Relaxed structures from a DFT study of interstitial F at the threading mixed (a+c) dislocation in GaN (P63mc)

They can include metastable forms and reference structures, such as a clean host or a free molecule. Learned potentials proposed many of the starting structures, and made any amorphous part.

The host after the guest has left (336 Ga and 336 N atoms), relaxed in r2SCAN:
672
Lattice="19.2073 -19.3712 2.4399 18.9034 19.3712 -3.2153 0 0 10.3674" pbc="T T T"
N 21.732 9.216 -1.767
N 17.02 11.968 -1.788
N 23.364 11.997 -1.779
N 20.212 11.976 -1.718
N 15.614 14.806 -1.667
N 18.802 14.753 -1.588
N 21.962 14.761 -1.601
Ga 28.05 7.46 -1.534
Ga 13.728 10.104 -1.479
Ga 26.465 10.17 -1.38
N 20.652 17.535 -1.384
N 17.478 17.561 -1.36
Ga 15.319 7.262 -1.349
Ga 26.617 4.734 -1.173
Ga 24.92 7.434 -1.221
Ga 16.93 10.091 -1.222
Ga 23.319 10.161 -1.174
Ga 15.414 12.9 -1.199
Ga 24.961 12.92 -1.175
Ga 18.563 7.338 -1.125
Ga 21.766 7.391 -1.089
Ga 20.142 10.125 -1.12
Ga 18.626 12.883 -1.062
Ga 21.809 12.906 -1.058
Ga 23.499 4.665 -0.972
Ga 28.586 2.111 -0.869
Ga 20.331 4.613 -0.928
Ga 17.264 15.684 -0.891
Ga 20.414 15.67 -0.884
Ga 25.418 1.958 -0.767
Ga 22.276 1.878 -0.678
Ga 19.109 18.451 -0.657
Ga 35.341 0.96 -0.6
Ga 32.212 1.249 -0.624
Ga 19.125 1.826 -0.648
N 32.577 4.783 -0.402
N 7.088 4.647 -0.267
Ga 12.848 0.539 -0.129
Ga 34.172 3.776 -0.124
N 10.364 4.576 -0.094
Ga 9.886 0.844 0.04
N 8.874 7.401 -0.048
Ga 3.578 0.922 0.077
Ga 6.74 0.917 0.056
N 10.55 10.201 0.131
N 29.553 4.818 0.223
Ga 16.786 -3.798 0.297
Ga 5.452 3.701 0.278
Ga 8.661 3.668 0.346
N 12.134 7.309 0.253
N 13.741 4.391 0.431
N 27.986 7.484 0.405
Ga 7.22 6.477 0.463
N 13.772 10.114 0.494
Ga 11.934 3.572 0.573
N 15.35 7.253 0.623
N 26.418 10.192 0.564
N 12.209 -4.768 0.717
Ga 31.186 4.098 0.673
Ga 10.436 6.412 0.662
N 24.896 7.429 0.725
N 16.948 10.098 0.743
Ga 15.404 -6.587 0.818
Ga 31.472 -6.294 0.83
N 26.588 4.708 0.769
N 18.578 7.32 0.837
N 20.136 10.131 0.836
N 23.293 10.172 0.776
N 15.435 12.933 0.77
N 24.913 12.953 0.773
N 10.655 -7.431 0.873
N 17.127 4.493 0.926
Ga 29.612 6.62 0.853
N 21.765 7.38 0.864
Ga 12.104 9.187 0.913
N 18.614 12.908 0.897
N 21.777 12.931 0.895
N 20.355 4.581 1.031
N 23.508 4.638 0.978
Ga 13.686 6.277 1.049
Ga 28.03 9.283 1.044
N 33.515 -1.665 1.078
N 28.638 2.033 1.082
N 17.218 15.711 1.068
N 20.37 15.705 1.071
N 7.567 -7.381 1.233
Ga 13.851 -4.056 1.175
N 25.452 1.911 1.19
Ga 15.315 9.132 1.244
Ga 13.774 11.965 1.185
Ga 12.288 -6.58 1.323
N 9.238 -4.662 1.266
N 30.287 -0.48 1.326
N 32.254 1.308 1.315
N 15.998 1.641 1.339
N 19.151 1.781 1.31
N 22.306 1.843 1.278
Ga 26.508 6.547 1.283
Ga 24.894 9.256 1.334
N 19.061 18.489 1.296
N 35.373 1.023 1.361
Ga 28.192 3.858 1.351
Ga 16.969 6.382 1.42
Ga 18.54 9.183 1.437
Ga 16.99 11.948 1.429
Ga 10.705 -9.234 1.484
N 6.182 -4.603 1.508
N 24.194 -0.908 1.547
N 27.263 -0.771 1.454
Ga 20.2 6.446 1.547
Ga 23.376 6.49 1.5
Ga 21.737 9.225 1.465
Ga 20.196 11.967 1.511
Ga 23.366 11.994 1.456
Ga 33.437 -3.493 1.553
N 11.203 -1.982 1.561
N 21.052 -0.959 1.616
Ga 15.58 3.514 1.572
Ga 25.122 3.762 1.632
Ga 15.597 14.746 1.594
Ga 18.777 14.731 1.646
Ga 21.943 14.746 1.632
N 8.067 -1.844 1.693
N 14.755 -1.366 1.69
N 17.885 -1.054 1.697
Ga 18.801 3.65 1.729
Ga 21.988 3.705 1.736
Ga 9.18 -6.5 1.776
Ga 10.841 -3.82 1.846
N 4.912 -1.828 1.784
Ga 35.173 -0.842 1.821
N 12.828 0.572 1.8
N 34.146 3.856 1.811
Ga 20.626 17.514 1.845
N 23.012 -3.702 1.886
N 26.231 -3.657 1.889
Ga 32.077 -0.633 1.889
Ga 27.11 1.106 1.891
Ga 17.457 17.528 1.864
N 19.862 -3.747 1.985
N 3.605 0.945 2.032
N 6.765 0.945 2.011
N 9.9 0.887 1.991
Ga 20.785 0.916 2.039
Ga 23.94 0.967 1.976
Ga 30.37 1.508 1.962
N 23.077 -14.721 2.135
N 24.829 -6.454 2.121
Ga 7.785 -3.703 2.142
N 29.408 -3.424 2.069
Ga 28.922 -1.496 2.1
Ga 17.654 0.833 2.082
Ga 33.85 2.001 2.132
N 19.906 -14.724 2.201
N 23.28 -9.221 2.244
N 21.628 -6.487 2.155
N 16.767 -3.881 2.233
Ga 14.65 0.579 2.239
N 5.478 3.724 2.236
N 21.638 -11.979 2.267
N 24.838 -11.962 2.254
N 20.101 -9.248 2.343
N 26.506 -9.192 2.308
N 18.478 -6.539 2.349
N 28.1 -6.389 2.276
Ga 4.661 -3.687 2.279
N 30.627 -3.53 2.299
Ga 22.682 -1.831 2.321
Ga 25.823 -1.771 2.261
N 8.692 3.704 2.309
N 16.788 -14.663 2.383
N 18.482 -11.972 2.425
Ga 19.534 -1.882 2.404
Ga 12.877 -1.397 2.399
Ga 9.712 -0.999 2.391
N 7.242 6.494 2.424
Ga 16.381 -2.036 2.514
Ga 3.366 -0.92 2.522
Ga 6.533 -0.925 2.468
N 11.965 3.6 2.531
N 31.064 3.764 2.485
Ga 19.617 -18.454 2.56
N 16.945 -9.258 2.604
Ga 21.479 -4.621 2.646
Ga 24.647 -4.575 2.585
N 10.471 6.433 2.629
Ga 21.483 -15.682 2.739
N 15.345 -11.937 2.737
Ga 27.853 -4.527 2.735
Ga 11.565 1.703 2.721
Ga 8.391 1.823 2.739
Ga 5.222 1.856 2.731
Ga 18.342 -15.681 2.848
Ga 23.248 -7.364 2.81
N 15.347 -6.56 2.756
N 31.471 -6.409 2.82
Ga 18.383 -4.685 2.831
Ga 2.056 1.848 2.76
Ga 32.675 4.68 2.845
N 29.552 6.551 2.789
Ga 20.07 -12.919 2.941
Ga 23.232 -12.902 2.855
Ga 21.706 -10.15 2.925
Ga 24.888 -10.116 2.9
Ga 20.094 -7.41 2.926
Ga 26.464 -7.318 2.853
N 12.133 9.192 2.886
Ga 28.102 -10.106 3.047
N 13.797 -9.237 2.996
N 13.732 -3.776 2.993
Ga 7.107 4.621 2.955
N 13.742 6.292 3.027
N 27.981 9.253 2.984
Ga 18.56 -10.165 3.105
Ga 10.365 4.535 3.118
Ga 16.946 -12.89 3.17
N 12.214 -11.889 3.177
Ga 16.975 -7.441 3.217
Ga 29.747 -7.284 3.167
N 26.454 6.501 3.226
Ga 8.86 7.388 3.169
N 15.335 9.155 3.213
N 13.753 12.047 3.158
N 12.225 -6.523 3.263
Ga 15.32 -4.723 3.313
N 28.096 3.756 3.291
N 24.865 9.24 3.279
Ga 10.507 10.201 3.344
Ga 15.422 -10.144 3.433
N 10.648 -9.2 3.425
N 33.309 -3.579 3.437
N 16.991 6.372 3.384
N 23.343 6.459 3.449
N 18.549 9.186 3.397
N 21.728 9.217 3.417
N 16.992 11.979 3.395
N 23.359 11.998 3.406
N 15.537 3.518 3.517
Ga 29.696 4.755 3.467
N 20.19 6.426 3.503
Ga 12.088 7.295 3.463
N 20.199 11.981 3.468
Ga 13.839 -12.8 3.574
Ga 31.649 -4.609 3.6
N 25.06 3.705 3.576
Ga 28.049 7.458 3.649
N 15.501 14.822 3.554
N 18.761 14.761 3.604
N 21.948 14.763 3.585
Ga 13.849 -7.443 3.657
N 9.118 -6.458 3.719
N 18.765 3.62 3.687
N 21.94 3.664 3.689
Ga 13.767 4.414 3.662
Ga 13.704 10.139 3.703
N 10.744 -3.736 3.781
N 35.12 -0.834 3.773
N 32.095 -0.621 3.82
N 27.056 1.02 3.843
Ga 15.311 7.276 3.835
Ga 26.464 10.169 3.803
N 20.642 17.535 3.801
N 17.458 17.557 3.821
Ga 12.277 -10.103 3.852
N 23.879 0.913 3.931
N 30.29 1.344 3.892
Ga 12.359 -4.724 3.964
N 17.606 0.79 4.031
N 20.731 0.865 3.991
Ga 26.618 4.728 4.012
Ga 24.92 7.432 3.963
Ga 16.922 10.1 3.964
Ga 23.317 10.162 4.01
Ga 15.38 12.917 3.992
Ga 24.958 12.92 4.008
Ga 10.722 -7.412 4.118
N 7.716 -3.653 4.088
N 28.898 -1.732 4.089
N 33.842 2.072 4.081
Ga 17.084 4.548 4.139
Ga 18.561 7.342 4.059
Ga 21.765 7.391 4.095
Ga 20.137 10.128 4.064
Ga 18.608 12.888 4.123
Ga 21.801 12.907 4.127
N 4.606 -3.647 4.23
N 25.77 -1.833 4.208
N 14.611 0.549 4.172
Ga 23.501 4.661 4.211
N 22.625 -1.887 4.273
Ga 33.481 -1.761 4.339
N 12.821 -1.325 4.334
N 9.652 -0.946 4.35
Ga 28.589 2.092 4.319
Ga 20.331 4.613 4.255
Ga 17.183 15.685 4.288
Ga 20.39 15.67 4.3
N 19.478 -1.939 4.357
N 6.474 -0.878 4.424
Ga 25.427 1.941 4.416
N 19.643 -18.425 4.517
Ga 7.593 -7.381 4.475
Ga 9.268 -4.688 4.511
N 24.6 -4.623 4.539
N 16.376 -2.117 4.463
N 3.312 -0.879 4.476
Ga 19.125 1.826 4.535
Ga 22.278 1.876 4.505
Ga 19.092 18.446 4.526
N 21.416 -4.667 4.595
Ga 30.282 -0.542 4.564
Ga 35.342 0.963 4.591
Ga 32.197 1.228 4.555
Ga 15.977 1.717 4.562
N 21.502 -15.661 4.693
Ga 6.176 -4.619 4.746
N 27.885 -4.559 4.684
Ga 27.292 -0.769 4.679
N 11.501 1.788 4.678
N 2.005 1.888 4.713
N 5.176 1.896 4.686
N 8.35 1.872 4.695
N 18.35 -15.647 4.798
N 23.241 -12.889 4.81
N 23.218 -7.386 4.766
N 26.449 -7.344 4.82
N 18.299 -4.746 4.775
Ga 11.151 -2.071 4.795
Ga 21.027 -0.92 4.843
Ga 24.171 -0.871 4.78
N 32.576 4.786 4.78
N 20.063 -12.904 4.89
N 21.689 -10.151 4.876
N 24.889 -10.119 4.859
N 20.044 -7.433 4.874
Ga 8.036 -1.879 4.92
Ga 14.727 -1.284 4.928
Ga 17.865 -0.993 4.92
N 7.088 4.647 4.917
N 28.124 -10.105 5.015
Ga 4.884 -1.85 5.014
N 16.916 -12.868 5.112
N 18.523 -10.166 5.05
Ga 22.978 -3.672 5.108
Ga 26.152 -3.609 5.087
Ga 12.848 0.539 5.054
Ga 34.167 3.773 5.057
N 10.364 4.577 5.089
N 8.873 7.403 5.136
N 16.902 -7.474 5.16
N 29.754 -7.282 5.15
Ga 19.843 -3.709 5.217
Ga 9.886 0.845 5.224
Ga 6.74 0.917 5.24
Ga 18.106 -17.506 5.272
Ga 24.801 -6.425 5.35
N 15.197 -4.815 5.25
Ga 3.579 0.923 5.262
N 10.544 10.217 5.316
Ga 19.959 -14.756 5.435
Ga 23.113 -14.748 5.364
N 15.365 -10.163 5.373
Ga 21.621 -6.461 5.387
Ga 29.436 -3.581 5.397
N 29.55 4.822 5.404
N 12.132 7.316 5.437
N 13.77 -12.845 5.514
Ga 21.667 -11.989 5.5
Ga 24.846 -11.972 5.479
Ga 23.281 -9.212 5.472
Ga 26.481 -9.188 5.531
Ga 28.035 -6.41 5.495
N 31.327 -4.403 5.498
Ga 16.786 -3.799 5.48
Ga 5.452 3.701 5.462
Ga 8.662 3.668 5.53
Ga 16.86 -14.713 5.625
Ga 20.124 -9.24 5.579
N 13.772 -7.479 5.597
Ga 18.496 -6.511 5.59
N 13.74 4.395 5.614
Ga 7.22 6.477 5.648
N 27.985 7.486 5.589
Ga 18.532 -11.99 5.664
N 13.758 10.139 5.669
N 26.416 10.193 5.747
N 12.213 -10.133 5.791
Ga 16.991 -9.269 5.845
Ga 11.934 3.574 5.757
Ga 10.435 6.415 5.846
N 15.345 7.263 5.805
N 12.208 -4.768 5.901
Ga 31.186 4.111 5.857
N 24.894 7.431 5.908
N 16.943 10.106 5.928
Ga 15.407 -11.975 5.979
Ga 15.403 -6.587 6.001
N 26.585 4.713 5.952
Ga 29.611 6.623 6.036
N 18.575 7.324 6.02
N 21.762 7.382 6.047
N 20.133 10.134 6.019
N 23.291 10.174 5.96
N 15.425 12.942 5.953
N 24.911 12.953 5.957
N 10.654 -7.432 6.057
Ga 31.316 -6.302 6.083
N 17.124 4.497 6.108
Ga 12.099 9.198 6.097
N 18.607 12.91 6.081
N 21.774 12.931 6.079
Ga 13.853 -9.269 6.239
N 20.351 4.584 6.214
N 23.503 4.644 6.16
Ga 13.685 6.281 6.232
Ga 28.029 9.285 6.228
N 17.186 15.717 6.243
N 33.458 -1.725 6.298
N 28.631 2.04 6.268
N 20.359 15.705 6.254
Ga 12.281 -11.93 6.42
N 7.565 -7.381 6.417
Ga 13.85 -4.057 6.358
N 25.436 1.927 6.368
Ga 15.307 9.146 6.424
Ga 13.749 12.002 6.358
Ga 12.287 -6.58 6.507
N 9.235 -4.662 6.45
N 30.267 -0.497 6.487
N 35.357 1.002 6.549
N 32.243 1.316 6.494
N 15.996 1.643 6.522
N 19.147 1.784 6.492
N 22.298 1.849 6.46
Ga 28.191 3.867 6.532
Ga 26.506 6.551 6.467
Ga 24.892 9.258 6.517
N 19.053 18.488 6.48
N 27.207 -0.73 6.609
Ga 16.965 6.387 6.602
Ga 18.535 9.187 6.62
Ga 21.735 9.227 6.648
Ga 16.979 11.957 6.614
Ga 23.363 11.995 6.64
Ga 10.704 -9.235 6.668
N 6.177 -4.603 6.693
Ga 33.075 -3.605 6.651
N 11.202 -1.982 6.744
N 24.166 -0.896 6.73
Ga 20.198 6.449 6.73
Ga 23.373 6.494 6.683
Ga 20.191 11.97 6.694
Ga 15.537 14.771 6.724
N 21.038 -0.955 6.798
Ga 15.579 3.516 6.756
Ga 25.116 3.772 6.813
Ga 18.756 14.735 6.817
Ga 21.936 14.747 6.813
N 8.065 -1.845 6.877
N 14.752 -1.365 6.873
N 17.879 -1.053 6.88
Ga 18.799 3.653 6.911
Ga 21.984 3.709 6.919
Ga 9.178 -6.5 6.959
Ga 10.839 -3.82 7.03
N 26.047 -3.641 7.024
N 4.907 -1.828 6.968
Ga 35.132 -0.879 7.001
N 12.826 0.571 6.984
N 34.145 3.855 6.992
Ga 17.445 17.528 7.043
Ga 20.621 17.513 7.026
N 22.957 -3.701 7.063
Ga 32.064 -0.601 7.063
Ga 27.086 1.123 7.067
Ga 30.358 1.511 7.14
N 18.052 -17.465 7.226
N 19.841 -3.746 7.167
N 29.033 -3.352 7.21
N 3.602 0.944 7.217
N 6.763 0.944 7.194
N 9.899 0.887 7.175
Ga 20.779 0.918 7.221
Ga 23.929 0.976 7.159
N 23.076 -14.723 7.319
N 21.617 -6.489 7.34
N 24.808 -6.455 7.312
Ga 7.781 -3.704 7.326
Ga 28.85 -1.455 7.285
Ga 17.651 0.834 7.266
Ga 33.848 2 7.312
N 19.905 -14.724 7.385
N 24.835 -11.966 7.438
N 23.274 -9.227 7.427
N 16.758 -3.881 7.416
Ga 25.793 -1.754 7.437
Ga 14.648 0.579 7.423
N 5.477 3.724 7.42
N 21.636 -11.982 7.451
N 20.097 -9.251 7.527
N 26.494 -9.2 7.494
N 18.473 -6.54 7.534
N 28.048 -6.412 7.45
Ga 4.652 -3.688 7.463
Ga 22.662 -1.829 7.503
N 8.691 3.704 7.492
N 16.786 -14.665 7.568
N 18.48 -11.973 7.609
Ga 19.524 -1.881 7.588
Ga 12.875 -1.397 7.583
Ga 9.71 -0.999 7.574
N 7.243 6.496 7.608
Ga 19.618 -18.454 7.746
Ga 16.377 -2.036 7.698
Ga 3.359 -0.921 7.706
Ga 6.53 -0.926 7.652
N 11.964 3.599 7.714
N 31.065 3.777 7.664
N 16.944 -9.259 7.787
Ga 21.447 -4.623 7.832
Ga 24.56 -4.578 7.786
Ga 27.634 -4.533 7.758
N 10.471 6.432 7.812
Ga 21.483 -15.683 7.924
N 15.345 -11.936 7.921
N 15.345 -6.56 7.94
Ga 11.563 1.702 7.904
Ga 2.051 1.847 7.943
Ga 8.389 1.823 7.922
Ga 5.219 1.856 7.915
Ga 18.341 -15.681 8.034
Ga 23.231 -12.904 8.04
Ga 23.234 -7.372 7.995
Ga 18.371 -4.686 8.016
Ga 32.678 4.682 8.03
N 29.553 6.556 7.973
Ga 20.069 -12.921 8.125
Ga 21.702 -10.153 8.11
Ga 24.882 -10.122 8.088
Ga 20.087 -7.413 8.111
Ga 26.443 -7.331 8.058
N 31.424 -6.317 8.052
Ga 7.107 4.622 8.139
N 12.136 9.19 8.07
Ga 28.1 -10.102 8.232
N 13.797 -9.238 8.179
N 13.728 -3.775 8.177
N 13.743 6.288 8.211
N 27.982 9.255 8.167
Ga 18.558 -10.167 8.289
Ga 10.365 4.534 8.301
N 13.843 11.964 8.33
Ga 16.944 -12.891 8.353
N 12.214 -11.888 8.361
Ga 16.971 -7.443 8.401
Ga 29.73 -7.256 8.381
N 12.223 -6.523 8.447
N 26.454 6.506 8.409
Ga 8.861 7.392 8.351
N 15.353 9.129 8.394
Ga 15.315 -4.723 8.498
N 28.096 3.77 8.471
N 24.867 9.241 8.463
Ga 10.511 10.215 8.524
Ga 15.421 -10.144 8.616
N 10.648 -9.2 8.609
N 33.153 -3.604 8.647
N 16.998 6.363 8.567
N 23.343 6.462 8.633
Ga 12.088 7.293 8.644
N 18.556 9.181 8.579
N 15.538 3.517 8.701
Ga 29.699 4.761 8.651
N 20.192 6.425 8.686
Ga 13.84 -12.798 8.758
Ga 13.847 -7.444 8.841
N 25.057 3.716 8.759
Ga 13.766 4.411 8.845
N 9.117 -6.457 8.902
N 18.766 3.618 8.87
N 21.94 3.666 8.873
Ga 12.276 -10.102 9.035
N 10.742 -3.735 8.965
N 35.108 -0.84 8.951
N 32.082 -0.594 8.998
N 27.041 1.055 9.027
Ga 12.357 -4.724 9.147
N 23.877 0.921 9.116
N 30.304 1.395 9.081
N 28.861 -1.509 9.221
N 17.606 0.79 9.215
N 20.731 0.867 9.175
Ga 10.72 -7.412 9.302
Ga 31.538 -4.591 9.291
N 7.714 -3.653 9.271
Ga 29.441 -3.384 9.274
N 33.852 2.08 9.262
Ga 17.087 4.544 9.323
N 4.601 -3.647 9.413
N 25.769 -1.816 9.394
N 14.61 0.549 9.356
N 19.478 -1.938 9.542
N 22.622 -1.883 9.457
Ga 33.454 -1.765 9.481
N 12.821 -1.325 9.518
N 9.651 -0.946 9.533
N 16.376 -2.116 9.647
N 6.472 -0.878 9.607
N 19.637 -18.429 9.701
Ga 7.592 -7.38 9.659
Ga 9.266 -4.688 9.694
N 24.601 -4.601 9.747
N 27.829 -4.49 9.744
N 3.309 -0.879 9.659
Ga 15.977 1.716 9.745
N 21.417 -4.664 9.784
Ga 30.291 -0.468 9.778
N 21.501 -15.662 9.877
Ga 6.173 -4.618 9.929
Ga 27.254 -0.716 9.876
N 11.501 1.787 9.862
N 2.004 1.888 9.897
N 5.175 1.896 9.869
N 8.35 1.871 9.879
N 18.347 -15.653 9.983
N 23.243 -12.886 9.995
N 24.897 -10.11 10.046
N 23.223 -7.382 9.95
N 26.474 -7.314 10.021
N 18.3 -4.744 9.96
Ga 11.151 -2.07 9.979
Ga 21.026 -0.918 10.027
Ga 24.168 -0.867 9.96
N 20.063 -12.905 10.075
N 21.692 -10.15 10.061
N 20.046 -7.432 10.058
Ga 8.035 -1.879 10.104
Ga 14.727 -1.284 10.112
Ga 17.865 -0.992 10.104
N 18.524 -10.166 10.234
N 28.129 -10.102 10.198
Ga 4.882 -1.85 10.197
N 16.916 -12.869 10.295
N 16.904 -7.474 10.344
N 29.757 -7.271 10.347
Ga 22.978 -3.665 10.299
Ga 26.189 -3.6 10.278
N 15.198 -4.814 10.435
Ga 19.843 -3.707 10.403
Ga 18.096 -17.516 10.454
Ga 23.113 -14.747 10.548
Ga 24.81 -6.415 10.529
Ga 19.957 -14.759 10.619
N 15.366 -10.162 10.557
Ga 21.624 -6.459 10.571
N 13.772 -12.843 10.698
Ga 21.668 -11.989 10.684
Ga 24.849 -11.966 10.663
Ga 23.286 -9.208 10.657
Ga 26.496 -9.168 10.713
Ga 28.071 -6.298 10.653
Ga 16.859 -14.715 10.807
Ga 18.532 -11.99 10.848
Ga 20.126 -9.239 10.763
N 13.773 -7.479 10.78
Ga 18.498 -6.511 10.774
N 12.214 -10.131 10.974
Ga 16.993 -9.269 11.029
Ga 15.409 -11.974 11.163
Ga 13.855 -9.268 11.423
Ga 12.283 -11.928 11.603
N 18.051 -17.467 12.407
